Relaxed structures from a DFT study of the (323) twin boundary in β-Sn

They can include metastable forms and reference structures, such as a clean host or a free molecule. Learned potentials proposed many of the starting structures, and made any amorphous part.

One form of the boundary (Sn68), relaxed in r2SCAN:
68
Lattice="6.6919 0 0 -1.8266 9.2596 0 0 0 31.3845" pbc="T T T"
Sn -0.224 5.548 0.354
Sn 0.137 8.627 0.596
Sn 3.149 8.432 1.113
Sn 5.325 2.197 1.474
Sn 1.599 2.05 1.973
Sn 2.003 5.06 2.368
Sn 4.948 4.845 2.95
Sn -1.416 7.847 3.218
Sn 3.785 1.343 3.995
Sn 1.55 7.616 3.968
Sn 0.103 1.173 4.811
Sn 0.461 4.155 4.905
Sn 3.476 3.85 5.692
Sn 3.778 6.866 5.955
Sn 0.018 6.707 6.491
Sn 2.033 0.463 6.993
Sn 4.971 0.32 7.125
Sn 5.497 3.351 7.956
Sn 1.713 3.274 8.127
Sn 2.237 6.208 8.498
Sn -0.908 8.713 9.549
Sn 5.125 5.803 9.622
Sn 5.209 1.151 10.106
Sn 2.369 2.322 10.823
Sn 1.685 8.082 10.86
Sn 3.058 5.258 11.751
Sn 0.051 5.322 12.164
Sn -0.13 2.344 12.526
Sn 3.705 2.625 13.513
Sn 1.286 8.917 13.707
Sn 4.625 6.162 14.206
Sn -1.612 9.147 14.243
Sn 1.275 3.362 15.17
Sn 1.723 6.353 15.152
Sn 5.089 3.712 16.046
Sn 4.728 0.633 16.288
Sn 1.716 0.827 16.805
Sn -0.46 7.062 17.166
Sn 3.266 7.209 17.665
Sn 2.862 4.2 18.06
Sn -0.082 4.415 18.643
Sn 6.281 1.412 18.91
Sn 3.316 1.643 19.661
Sn 1.081 7.916 19.688
Sn 4.763 8.086 20.503
Sn 4.404 5.104 20.597
Sn 1.389 5.41 21.384
Sn 1.087 2.394 21.647
Sn 4.847 2.553 22.183
Sn 2.833 8.797 22.685
Sn -0.105 8.94 22.818
Sn -0.632 5.908 23.648
Sn 3.152 5.986 23.819
Sn 2.628 3.051 24.19
Sn 5.773 0.546 25.241
Sn -0.26 3.457 25.314
Sn -0.343 8.109 25.798
Sn 2.496 6.938 26.515
Sn 3.18 1.177 26.552
Sn 1.807 4.001 27.443
Sn 4.815 3.937 27.856
Sn 4.996 6.916 28.218
Sn 1.16 6.635 29.205
Sn 3.579 0.342 29.399
Sn 6.477 0.113 29.935
Sn 0.241 3.098 29.898
Sn 3.143 2.907 30.844
Sn 3.59 5.898 30.862

One form of the boundary (Sn130), relaxed in r2SCAN:
130
Lattice="8.5185 -9.2596 0 4.8653 9.2596 0 0 0 29.7052" pbc="T T T"
Sn 9.201 -2.226 0.635
Sn 2.58 -2.212 0.711
Sn 9.657 0.755 0.775
Sn 2.952 0.77 0.871
Sn 5.881 0.693 1.447
Sn 12.571 0.59 1.544
Sn 8.029 -5.559 1.805
Sn 6.14 3.711 1.916
Sn 9.081 3.434 2.121
Sn 2.436 3.392 2.356
Sn 11.47 -2.613 2.683
Sn 4.644 -2.864 2.902
Sn 7.551 -2.861 3.117
Sn 5.829 6.491 3.211
Sn 8.127 0.093 3.365
Sn 1.459 0.229 3.565
Sn 6.392 -6.71 4.085
Sn 4.362 -0.361 4.506
Sn 5.001 2.621 4.532
Sn 10.971 -0.361 4.567
Sn 2.566 4.738 5.091
Sn 4.42 -4.795 5.255
Sn 8.94 -6.914 5.615
Sn 8.299 -3.631 5.849
Sn 7.664 1.952 5.839
Sn 6.351 5.164 5.775
Sn 9.011 -0.769 6.806
Sn 2.427 -0.753 6.861
Sn 3.164 2.192 6.888
Sn 12.806 -0.421 7.019
Sn 5.973 -0.681 7.102
Sn 5.877 -3.648 7.605
Sn 4.058 5.887 7.617
Sn 7.842 5.931 8.426
Sn 9.135 -6.316 8.626
Sn 9.722 -3.355 8.585
Sn 7.365 2.923 8.661
Sn 10.704 0.173 9.172
Sn 6.246 -6.098 9.287
Sn 4.505 3.295 9.28
Sn 4.182 0.183 9.427
Sn 1.163 0.404 10.112
Sn 7.808 0.408 10.2
Sn 7.362 -2.58 10.302
Sn 5.549 6.683 10.286
Sn 4.445 -2.379 11.038
Sn 11.181 -2.222 11.074
Sn 2.253 3.938 11.256
Sn 8.96 3.881 11.297
Sn 7.766 -5.197 11.836
Sn 6.005 4.128 11.928
Sn 12.268 1.018 12.105
Sn 5.588 1.114 12.234
Sn 9.313 1.21 12.712
Sn 2.589 1.262 12.701
Sn 2.233 -1.761 12.987
Sn 8.912 -1.809 13.033
Sn 5.982 -1.527 13.736
Sn 4.189 7.757 13.817
Sn 5.633 -4.532 13.909
Sn 3.76 4.765 13.859
Sn 7.479 4.922 14.589
Sn 8.909 -7.32 14.676
Sn 9.356 -4.334 14.708
Sn 7.197 1.919 14.771
Sn 4.183 2.226 15.488
Sn 3.726 -0.755 15.627
Sn 10.804 2.212 15.564
Sn 10.432 -0.77 15.723
Sn 7.503 -0.693 16.3
Sn 0.813 -0.59 16.397
Sn 5.355 5.559 16.658
Sn 7.244 -3.711 16.769
Sn 4.302 -3.434 16.973
Sn 10.948 -3.392 17.208
Sn 1.914 2.613 17.535
Sn 8.74 2.864 17.754
Sn 5.833 2.861 17.97
Sn 7.555 -6.491 18.064
Sn 5.257 -0.093 18.218
Sn 11.925 -0.229 18.417
Sn 6.992 6.71 18.938
Sn 8.383 -2.621 19.385
Sn 2.413 0.361 19.419
Sn 9.022 0.361 19.359
Sn 10.818 -4.738 19.944
Sn 8.964 4.795 20.107
Sn 4.444 6.914 20.468
Sn 7.033 -5.164 20.628
Sn 5.72 -1.952 20.692
Sn 5.085 3.631 20.701
Sn 10.22 -2.192 21.741
Sn 4.373 0.769 21.659
Sn 10.957 0.753 21.713
Sn 0.578 0.421 21.872
Sn 7.41 0.681 21.954
Sn 9.326 -5.887 22.469
Sn 7.506 3.648 22.458
Sn 5.542 -5.931 23.278
Sn 3.662 3.355 23.438
Sn 6.019 -2.923 23.514
Sn 4.249 6.316 23.479
Sn 2.68 -0.173 24.025
Sn 8.879 -3.295 24.132
Sn 7.138 6.098 24.14
Sn 9.202 -0.183 24.279
Sn 12.22 -0.404 24.965
Sn 7.835 -6.683 25.139
Sn 5.575 -0.408 25.053
Sn 6.022 2.58 25.155
Sn 2.203 2.222 25.926
Sn 8.939 2.379 25.891
Sn 4.424 -3.881 26.15
Sn 11.131 -3.938 26.108
Sn 5.618 5.197 26.689
Sn 7.379 -4.128 26.781
Sn 1.116 -1.018 26.958
Sn 7.796 -1.114 27.086
Sn 10.795 -1.262 27.554
Sn 4.07 -1.21 27.564
Sn 11.151 1.761 27.84
Sn 4.471 1.809 27.885
Sn 7.402 1.527 28.588
Sn 9.195 -7.757 28.669
Sn 9.624 -4.765 28.712
Sn 7.751 4.532 28.761
Sn 5.905 -4.922 29.441
Sn 4.475 7.32 29.529
Sn 6.187 -1.919 29.623
Sn 4.028 4.334 29.56

One form of the boundary (Sn130), relaxed in r2SCAN:
130
Lattice="13.3838 0 0 -1.8266 9.2596 0 0 0 29.7569" pbc="T T T"
Sn 3.007 0.81 0.621
Sn 0.747 7.091 0.586
Sn 7.367 7.066 0.574
Sn 9.639 0.787 0.785
Sn 5.882 0.655 1.431
Sn 12.571 0.711 1.362
Sn 6.188 3.727 1.74
Sn -0.541 3.751 1.813
Sn 2.401 3.46 2.056
Sn 9.107 3.41 2.24
Sn 9.597 6.589 2.625
Sn 2.853 6.492 2.769
Sn 5.753 6.443 3.083
Sn -0.904 6.485 3.057
Sn 1.49 0.23 3.254
Sn 8.117 0.148 3.428
Sn 4.596 2.696 4.084
Sn 11.652 2.528 4.368
Sn 2.512 8.981 4.406
Sn 9.16 8.889 4.462
Sn 9.305 4.641 5.014
Sn 2.51 4.609 5.142
Sn 7.137 2.152 5.595
Sn 0.922 2.122 5.679
Sn 6.428 5.278 5.699
Sn -0.14 5.958 5.847
Sn 0.486 8.784 6.645
Sn 9.894 2.11 6.831
Sn 7.232 8.397 6.78
Sn 4.23 8.696 6.944
Sn 10.818 8.643 7.042
Sn 4.053 5.699 7.505
Sn 10.786 5.692 7.52
Sn 7.904 5.9 8.405
Sn 0.647 2.851 8.545
Sn 7.324 2.917 8.582
Sn 1.212 5.778 8.566
Sn 4.003 0.148 9.084
Sn 4.404 3.144 9.14
Sn 11.216 3.223 9.27
Sn 10.797 0.115 9.377
Sn 7.794 0.344 10.038
Sn 1.137 0.399 10.145
Sn 5.525 6.619 10.155
Sn -1.151 6.658 10.24
Sn 9.335 6.844 11.009
Sn 2.666 7.015 10.984
Sn 8.94 3.839 11.216
Sn 2.276 3.895 11.198
Sn 5.924 4.021 11.711
Sn -0.671 4.101 11.914
Sn 5.59 1.003 12.11
Sn 12.268 1.065 12.117
Sn 9.28 1.158 12.62
Sn 2.62 1.216 12.675
Sn 7.054 7.391 12.882
Sn 0.406 7.449 12.951
Sn 10.859 7.725 13.67
Sn 3.782 4.699 13.792
Sn 10.464 4.71 13.845
Sn 4.175 7.695 13.762
Sn 7.466 4.868 14.54
Sn 7.141 1.875 14.634
Sn 0.839 4.921 14.625
Sn 0.445 1.921 14.687
Sn 4.19 2.193 15.453
Sn 10.81 2.169 15.464
Sn 8.55 8.45 15.499
Sn 1.919 8.473 15.663
Sn -1.014 8.549 16.24
Sn 5.676 8.604 16.309
Sn 5.369 5.533 16.618
Sn 12.098 5.509 16.691
Sn 9.157 5.8 16.934
Sn 2.451 5.849 17.119
Sn 1.96 2.671 17.503
Sn 8.704 2.767 17.648
Sn 12.461 2.775 17.936
Sn 5.804 2.817 17.961
Sn 10.067 9.029 18.132
Sn 3.44 9.112 18.307
Sn 6.962 6.564 18.963
Sn -0.095 6.732 19.247
Sn 9.045 0.279 19.285
Sn 2.397 0.371 19.34
Sn 2.252 4.619 19.893
Sn 9.048 4.65 20.02
Sn 4.42 7.107 20.473
Sn 5.129 3.982 20.578
Sn 10.636 7.138 20.558
Sn 11.697 3.302 20.725
Sn 11.072 0.475 21.523
Sn 4.325 0.863 21.658
Sn 1.663 7.149 21.709
Sn 7.327 0.564 21.823
Sn 0.739 0.616 21.92
Sn 0.771 3.568 22.398
Sn 7.504 3.561 22.383
Sn 3.654 3.36 23.283
Sn 10.345 3.482 23.444
Sn 10.91 6.408 23.424
Sn 4.233 6.342 23.461
Sn 7.153 6.116 24.019
Sn 7.554 9.112 23.962
Sn 0.341 6.037 24.149
Sn 0.761 9.145 24.255
Sn 3.763 8.915 24.917
Sn 6.032 2.641 25.033
Sn 10.421 8.86 25.023
Sn 12.708 2.602 25.118
Sn 8.892 2.244 25.862
Sn 2.222 2.415 25.888
Sn 2.617 5.421 26.095
Sn 9.281 5.365 26.077
Sn 5.633 5.238 26.59
Sn 12.228 5.159 26.792
Sn -0.71 8.195 26.995
Sn 5.967 8.257 26.989
Sn 2.277 8.102 27.498
Sn 8.937 8.044 27.554
Sn 11.152 1.811 27.829
Sn 4.504 1.868 27.761
Sn 0.698 1.535 28.549
Sn 7.382 1.565 28.641
Sn 1.093 4.549 28.724
Sn 7.775 4.561 28.671
Sn 4.091 4.392 29.418
Sn 10.719 4.338 29.503
Sn 4.416 7.385 29.512
Sn 11.112 7.339 29.566

One form of the boundary (Sn70), relaxed in r2SCAN:
70
Lattice="6.6919 0 0 -1.8266 9.2596 0 0 0 31.6933" pbc="T T T"
Sn -0.533 5.59 0.438
Sn -0.152 8.594 0.644
Sn 2.816 8.378 1.318
Sn 5.006 2.142 1.531
Sn 1.289 1.979 2.094
Sn 1.704 4.99 2.422
Sn 4.647 4.776 3.046
Sn 5.019 7.797 3.328
Sn 1.296 7.567 4.024
Sn 3.446 1.315 4.144
Sn 6.409 1.102 4.889
Sn 0.144 4.097 5.014
Sn 3.063 3.845 5.793
Sn 3.521 6.831 6.017
Sn -0.203 6.706 6.583
Sn 1.929 0.552 6.905
Sn 4.839 0.27 7.412
Sn 5.404 3.335 7.778
Sn 1.588 3.183 8.42
Sn 1.994 6.197 8.642
Sn -1.446 8.442 9.204
Sn 4.816 5.505 9.738
Sn 5.353 1.614 10.349
Sn 1.06 8.187 10.858
Sn 2.419 1.954 10.969
Sn 3.881 8.273 12.013
Sn 3.163 5.307 12.236
Sn 0.139 5.565 12.151
Sn 0.159 2.623 12.866
Sn 3.913 2.728 13.617
Sn 1.579 9.007 13.926
Sn -1.33 9.245 14.462
Sn 5.147 6.199 14.604
Sn 2.096 6.404 15.371
Sn 1.633 3.42 15.519
Sn 5.399 3.669 16.285
Sn 5.017 0.666 16.49
Sn 2.049 0.882 17.165
Sn -0.141 7.118 17.377
Sn 3.576 7.281 17.941
Sn 3.161 4.27 18.268
Sn 0.218 4.484 18.893
Sn -0.154 1.463 19.175
Sn 3.57 1.693 19.871
Sn 1.419 7.945 19.99
Sn -1.544 8.158 20.735
Sn 4.721 5.162 20.861
Sn 1.802 5.415 21.639
Sn 1.344 2.429 21.864
Sn 5.068 2.554 22.43
Sn 2.937 8.708 22.752
Sn 0.026 8.989 23.259
Sn -0.538 5.924 23.625
Sn 3.278 6.077 24.266
Sn 2.871 3.063 24.489
Sn 6.311 0.817 25.05
Sn 0.05 3.754 25.585
Sn -0.488 7.646 26.195
Sn 3.805 1.073 26.705
Sn 2.446 7.305 26.815
Sn 0.984 0.987 27.86
Sn 4.726 3.695 27.998
Sn 1.703 3.952 28.083
Sn 4.706 6.636 28.713
Sn 0.952 6.532 29.463
Sn 3.286 0.253 29.772
Sn 6.196 0.014 30.308
Sn -0.281 3.061 30.451
Sn 2.769 2.855 31.218
Sn 3.232 5.84 31.366

One form of the boundary (Sn66), relaxed in r2SCAN:
66
Lattice="6.6919 0 0 -1.8266 9.2596 0 0 0 29.8598" pbc="T T T"
Sn 0.467 7.103 0.59
Sn 2.759 0.826 0.785
Sn 5.717 0.69 1.4
Sn -0.656 3.791 1.719
Sn 2.247 3.496 2.25
Sn 2.797 6.57 2.587
Sn -1.013 6.433 3.199
Sn 1.248 0.182 3.425
Sn 4.494 2.432 4.034
Sn 2.223 8.75 4.539
Sn 2.734 4.855 5.16
Sn 0.323 2.185 5.661
Sn -0.21 5.208 5.76
Sn 3.139 2.242 6.811
Sn 0.549 8.552 7.046
Sn 4.223 8.811 6.95
Sn 4.252 5.875 7.684
Sn 1.307 5.962 8.417
Sn 0.81 2.982 8.704
Sn 4.593 3.236 9.251
Sn 4.405 0.188 9.425
Sn 1.361 0.389 10.153
Sn -0.951 6.67 10.336
Sn 2.807 6.896 11.059
Sn 2.447 3.893 11.294
Sn -0.522 4.094 11.932
Sn 5.779 1.07 12.164
Sn 2.809 1.241 12.744
Sn 0.596 7.481 13.048
Sn 4.342 7.732 13.749
Sn 3.986 4.722 13.939
Sn 1.028 4.914 14.63
Sn 0.648 1.916 14.762
Sn 4.398 2.156 15.52
Sn 2.106 8.433 15.715
Sn -0.852 8.569 16.33
Sn 5.521 5.468 16.649
Sn 2.618 5.764 17.18
Sn 2.068 2.69 17.517
Sn 5.878 2.827 18.129
Sn 3.618 9.077 18.355
Sn 0.371 6.827 18.964
Sn 2.642 0.51 19.469
Sn 2.131 4.404 20.09
Sn 4.542 7.075 20.591
Sn 5.075 4.051 20.69
Sn 1.726 7.018 21.74
Sn 0.642 0.449 21.88
Sn 4.317 0.708 21.976
Sn 0.613 3.385 22.614
Sn 3.558 3.298 23.347
Sn 4.055 6.278 23.633
Sn 0.272 6.024 24.181
Sn 0.461 9.072 24.355
Sn 3.504 8.87 25.083
Sn 5.816 2.59 25.266
Sn 2.058 2.363 25.989
Sn 2.419 5.366 26.224
Sn 5.388 5.166 26.862
Sn -0.914 8.19 27.094
Sn 2.056 8.019 27.674
Sn 4.27 1.778 27.978
Sn 0.524 1.528 28.679
Sn 0.88 4.538 28.868
Sn 3.838 4.345 29.56
Sn 4.217 7.343 29.692

One form of the boundary (Sn66), relaxed in r2SCAN:
66
Lattice="6.6919 0 0 -1.8266 9.2596 0 0 0 29.8598" pbc="T T T"
Sn 1.521 5.7 0.091
Sn 1.91 8.723 0.323
Sn 4.88 8.523 0.961
Sn 0.375 2.267 1.196
Sn 3.309 2.04 1.919
Sn 3.795 5.019 2.102
Sn 0.146 4.818 2.831
Sn 0.334 7.866 3.005
Sn 3.243 7.612 3.552
Sn 5.567 1.332 3.839
Sn 1.82 1.245 4.571
Sn 4.808 3.922 5.208
Sn 1.79 4.181 5.306
Sn -1.121 6.872 5.445
Sn 4.05 0.579 6.496
Sn 2.756 6.815 6.595
Sn 0.301 0.226 7.095
Sn -0.21 4.12 7.716
Sn 0.234 7.062 8.222
Sn 3.68 4.812 8.83
Sn 3.246 1.803 9.057
Sn 0.364 1.94 9.668
Sn 4.68 8.126 10.005
Sn 1.777 8.421 10.537
Sn 1.457 5.32 10.855
Sn 5.191 5.456 11.47
Sn 4.726 2.473 11.665
Sn 1.784 2.713 12.423
Sn -0.422 8.975 12.556
Sn 3.312 9.168 13.247
Sn 2.956 6.158 13.437
Sn 0.01 6.408 14.137
Sn -0.377 3.389 14.442
Sn 3.345 3.56 15.021
Sn 2.955 0.536 15.253
Sn -0.014 0.736 15.891
Sn 4.491 6.993 16.126
Sn 1.556 7.22 16.849
Sn 1.071 4.24 17.032
Sn 4.719 4.442 17.761
Sn 4.532 1.393 17.935
Sn 1.623 1.648 18.482
Sn -0.701 7.928 18.769
Sn 3.046 8.014 19.501
Sn 0.058 5.338 20.138
Sn 3.075 5.078 20.236
Sn 5.986 2.388 20.375
Sn 0.816 8.68 21.426
Sn 2.11 2.444 21.525
Sn 4.564 9.034 22.025
Sn 5.076 5.14 22.646
Sn 4.631 2.198 23.152
Sn 1.186 4.447 23.76
Sn 1.62 7.457 23.987
Sn 4.501 7.319 24.598
Sn 0.186 1.134 24.935
Sn 3.089 0.838 25.466
Sn 3.408 3.939 25.785
Sn -0.326 3.804 26.4
Sn 0.139 6.786 26.595
Sn 3.082 6.546 27.353
Sn 5.287 0.285 27.485
Sn 1.553 0.092 28.177
Sn 1.909 3.102 28.367
Sn 4.855 2.852 29.067
Sn 5.242 5.871 29.372

The cleaved cell (Sn68), relaxed in r2SCAN:
68
Lattice="6.6919 0 0 -1.8266 9.2596 0 0 0 44.3845" pbc="T T F"
Sn 2.221 3.889 6.459
Sn 2.745 6.838 7.676
Sn 0.01 2.338 7.865
Sn 0.11 5.383 8.077
Sn 3.838 2.788 8.651
Sn 1.499 9.155 9.11
Sn -1.383 9.238 9.741
Sn 4.69 6.313 9.962
Sn 1.203 3.313 10.502
Sn 1.682 6.306 10.616
Sn 5.01 3.587 11.403
Sn 4.772 0.561 11.717
Sn 1.814 0.858 12.342
Sn -0.398 7.121 12.686
Sn 3.348 7.212 13.183
Sn 2.98 4.182 13.551
Sn -0.004 4.414 14.019
Sn 6.327 1.395 14.361
Sn 3.413 1.619 15.149
Sn 1.173 7.873 15.217
Sn 4.831 8.035 15.975
Sn 4.502 5.034 16.082
Sn 1.45 5.335 16.864
Sn 1.108 2.352 17.012
Sn 4.903 2.5 17.705
Sn 2.865 8.706 18.136
Sn -0.076 8.929 18.32
Sn -0.613 5.824 19.102
Sn 3.172 5.879 19.305
Sn 2.605 2.921 19.651
Sn 5.788 0.44 20.703
Sn -0.233 3.358 20.762
Sn -0.338 7.975 21.279
Sn 3.187 1.063 22.026
Sn 2.505 6.877 21.974
Sn 1.824 3.915 22.925
Sn 4.835 3.836 23.299
Sn 4.993 6.797 23.7
Sn 1.162 6.532 24.668
Sn 3.561 0.237 24.898
Sn 6.478 0.011 25.385
Sn 0.219 3.011 25.372
Sn 3.145 2.823 26.307
Sn 3.581 5.812 26.338
Sn -0.22 5.463 27.237
Sn 0.118 8.534 27.447
Sn 3.187 8.367 27.975
Sn 5.321 2.139 28.333
Sn 1.574 1.964 28.774
Sn 1.954 4.931 29.342
Sn 4.884 4.77 29.788
Sn -1.479 7.746 30.179
Sn 1.487 7.609 30.662
Sn 3.746 1.321 30.812
Sn 0.125 1.109 31.696
Sn 0.408 4.079 31.841
Sn 3.598 3.795 32.557
Sn 3.637 6.832 32.872
Sn 0.091 6.687 33.337
Sn 4.878 0.293 33.872
Sn 1.975 0.45 33.926
Sn 1.581 3.34 34.776
Sn 5.356 3.252 35.044
Sn 2.018 6.162 35.619
Sn 4.943 6.129 35.695
Sn -0.807 8.796 36.529
Sn 5.161 0.814 36.769
Sn 1.593 7.987 37.926

The cleaved cell (Sn68), relaxed in r2SCAN:
68
Lattice="6.6919 0 0 -1.8266 9.2596 0 0 0 44.3845" pbc="T T F"
Sn 1.603 4.815 7.042
Sn -0.266 2.558 7.285
Sn 3.663 3.009 8.108
Sn 3.012 0.155 8.777
Sn 0.081 0.155 8.938
Sn 4.585 6.389 9.279
Sn 1.57 6.512 9.617
Sn 1.07 3.457 9.926
Sn 4.831 3.72 10.775
Sn 4.801 0.741 11.183
Sn 1.695 0.858 11.616
Sn -0.391 7.127 11.907
Sn 3.28 7.224 12.251
Sn 2.861 4.288 12.995
Sn -0.108 4.507 13.37
Sn 6.256 1.532 13.814
Sn 3.298 1.67 14.44
Sn 1.109 7.946 14.538
Sn 4.701 8.064 15.115
Sn 4.462 5.102 15.473
Sn 1.383 5.361 16.122
Sn 1.084 2.358 16.44
Sn 4.854 2.53 17.049
Sn 2.911 8.752 17.453
Sn -0.068 8.852 17.464
Sn -0.648 5.889 18.399
Sn 3.114 5.936 18.6
Sn 2.58 3.011 19.01
Sn 5.772 0.503 20.044
Sn -0.286 3.425 20.094
Sn -0.333 8.05 20.568
Sn 3.161 1.112 21.335
Sn 2.506 6.924 21.305
Sn 1.86 3.957 22.195
Sn 4.854 3.978 22.637
Sn 5.017 6.928 22.991
Sn 1.187 6.608 23.996
Sn 3.583 0.335 24.189
Sn 6.463 0.093 24.74
Sn 0.252 3.079 24.659
Sn 3.106 2.883 25.672
Sn 3.593 5.873 25.664
Sn -0.233 5.537 26.547
Sn 0.162 8.617 26.727
Sn 3.169 8.418 27.353
Sn 5.401 2.225 27.534
Sn 1.642 2.006 28.22
Sn 2.057 5.05 28.5
Sn 4.969 4.786 29.2
Sn -1.328 7.829 29.371
Sn 3.91 1.354 30.092
Sn 1.624 7.608 30.147
Sn 0.118 1.136 31.028
Sn 0.539 4.136 31.095
Sn 3.498 3.771 31.896
Sn 3.889 6.805 31.999
Sn 0.088 6.625 32.796
Sn 2.314 0.424 32.967
Sn 5.226 0.176 33.5
Sn 5.731 3.29 33.87
Sn 1.909 3.138 34.595
Sn 2.431 6.154 34.758
Sn 5.324 5.844 35.433
Sn -0.727 8.788 35.514
Sn 5.408 1.286 36.341
Sn 1.772 8.099 36.955
Sn 0.857 5.149 37.232
Sn 1.483 2.116 37.343
